Relaxed structures: I-42m Ag2ZnSnS4(001) on P-4m2 InGaP2(001) [zincblende (100)]

1 cell of Ag2ZnSnS4(001) on 2 of InGaP2(001), with [100] along [110]; the film is strained by +3.4% and +3.4% in the plane and −4.5% along its normal. The learned potential PET-MAD placed the film on the substrate, for up to three pairs of terminations. DFT then relaxed up to 6 Å on each side of the interface, with the rest of the substrate held and the rest of the film rigid, and the same atoms of each slab alone.

The interface (8 Ag, 8 Ga, 8 In, 16 P, 16 S, 4 Sn and 4 Zn atoms), relaxed in r2SCAN+rVV10:
64
Lattice="3.9847 3.9847 0 -3.9847 3.9847 0 0 0 57.6" pbc="T T F"
In -0.005 0.008 6.908
P -0.003 2.363 7.245
P -0.003 5.621 7.245
Ga 1.988 1.993 8.636
Ga 1.987 5.978 8.636
P -2.006 3.985 9.968
P 2.007 3.985 9.969
In 0 0 11.515
In 0 3.985 11.515
P 0 1.992 13.063
P 0 5.977 13.063
Ga -1.992 1.992 14.37
Ga 1.992 1.992 14.37
P -1.992 3.985 15.676
P 1.992 3.985 15.676
In 0 0 17.224
In 0 3.985 17.224
P 0 1.992 18.773
P 0 5.977 18.773
Ga -1.992 1.992 20.079
Ga 1.992 1.992 20.079
P -1.992 3.985 21.386
P 1.992 3.985 21.386
In 0 0 22.934
In 0 3.985 22.934
P -0.004 1.991 24.48
P 0 5.978 24.48
Ga -1.995 1.994 25.791
Ga 1.99 1.995 25.784
P -2.107 3.992 27.092
P 2.103 3.982 27.093
In -0.002 3.987 28.347
Ag -0.001 0.004 28.604
S 0.046 2.041 30.149
S -0.06 5.933 30.149
Zn 1.985 1.991 31.509
Sn 1.985 5.977 31.527
S 2.006 3.926 32.852
S -2.014 4.043 32.853
Ag -0.002 3.979 34.421
Ag 3.98 3.984 34.422
S -0.048 1.985 35.984
S 0.034 5.977 35.981
Sn -1.998 5.97 37.324
Zn 1.985 5.969 37.324
S -1.99 3.936 38.666
S 1.986 4.019 38.667
Ag -0.004 3.984 40.225
Ag -0.002 7.964 40.224
S 0.034 1.992 41.784
S -0.048 5.969 41.788
Zn 1.985 1.985 43.127
Sn 1.986 5.97 43.127
S 1.995 3.936 44.469
S -1.998 4.019 44.47
Ag -0.002 3.979 46.027
Ag 3.98 3.984 46.028
S -0.036 2.011 47.598
S 0.061 5.952 47.596
Sn -1.98 5.97 48.939
Zn -1.982 1.984 48.984
S -2.279 3.962 50.334
S 2.31 3.993 50.332
Ag 0.017 3.971 50.689

The strained slab of I-42m Ag2ZnSnS4(001) alone (8 Ag, 16 S, 4 Sn and 4 Zn atoms), relaxed in r2SCAN+rVV10:
32
Lattice="3.9847 3.9847 0 -3.9847 3.9847 0 0 0 34.56" pbc="T T F"
Ag 3.976 3.988 6.815
S 0.011 2.297 7.173
S -0.02 5.679 7.17
Zn 1.987 1.99 8.521
Sn 1.986 5.977 8.566
S 2.013 3.936 9.908
S -2.015 4.033 9.91
Ag 0 3.97 11.477
Ag -0.003 7.96 11.478
S -0.047 1.976 13.04
S 0.036 5.968 13.037
Sn -1.997 5.96 14.38
Zn 1.987 5.96 14.379
S -1.988 3.927 15.721
S 1.988 4.01 15.723
Ag -0.003 3.975 17.281
Ag 0 7.955 17.28
S 0.036 1.983 18.84
S -0.047 5.96 18.843
Zn -1.998 5.96 20.183
Sn 1.988 5.96 20.183
S 1.997 3.926 21.524
S -1.997 4.01 21.526
Ag 0 3.97 23.083
Ag -0.003 7.96 23.084
S -0.035 2.002 24.654
S 0.063 5.943 24.652
Sn -1.978 5.961 25.994
Zn 2.004 5.96 26.04
S -2.277 3.953 27.39
S 2.312 3.984 27.387
Ag 0.018 3.962 27.745

The interface (8 Ag, 8 Ga, 8 In, 16 P, 16 S, 4 Sn and 4 Zn atoms), relaxed in r2SCAN+rVV10:
64
Lattice="3.9847 3.9847 0 -3.9847 3.9847 0 0 0 57.6" pbc="T T F"
Ga -1.991 5.976 6.973
P -1.991 3.791 7.059
P 1.992 4.178 7.059
In -0.001 3.982 8.699
In -0.001 7.968 8.697
P -0.002 1.989 10.258
P 0.003 5.975 10.258
Ga -1.992 1.992 11.555
Ga 1.992 1.992 11.555
P -1.992 3.985 12.861
P 1.992 3.985 12.861
In 0 0 14.409
In 0 3.985 14.409
P 0 1.992 15.958
P 0 5.977 15.958
Ga -1.992 1.992 17.264
Ga 1.992 1.992 17.264
P -1.992 3.985 18.571
P 1.992 3.985 18.571
In 0 0 20.119
In 0 3.985 20.119
P 0 1.992 21.667
P 0 5.977 21.667
Ga -1.992 1.992 22.973
Ga 1.992 1.992 22.973
P -1.989 3.997 24.273
P 1.99 3.972 24.273
In 0 0 25.819
In 0 3.984 25.832
P 0.003 1.984 27.375
P -0.002 5.984 27.374
Ga -1.992 1.992 28.432
Ag -1.991 5.977 28.715
S -2.043 3.836 30.098
S 2.04 4.132 30.098
Zn -0.002 7.966 31.444
Sn -0.002 3.982 31.453
S 0.031 1.939 32.787
S -0.031 6.024 32.789
Ag -1.993 5.975 34.356
Ag 1.994 5.97 34.355
S -1.954 3.984 35.915
S 1.948 3.976 35.918
Zn -0.004 3.976 37.258
Sn -0.002 7.961 37.258
S -0.003 2.025 38.601
S 0.006 5.927 38.599
Ag -1.99 5.97 40.158
Ag 1.992 5.975 40.159
S -2.037 3.976 41.721
S 2.03 3.984 41.718
Sn -0.002 3.976 43.061
Zn -0.004 7.96 43.061
S 0.006 1.942 44.402
S -0.002 6.01 44.404
Ag -1.993 5.975 45.962
Ag 1.994 5.97 45.961
S -1.928 3.959 47.53
S 1.96 4.002 47.532
Sn -3.968 3.976 48.873
Zn 0.014 3.975 48.918
S 0.322 2 50.265
S -0.283 5.953 50.268
Ag -1.972 1.977 50.623
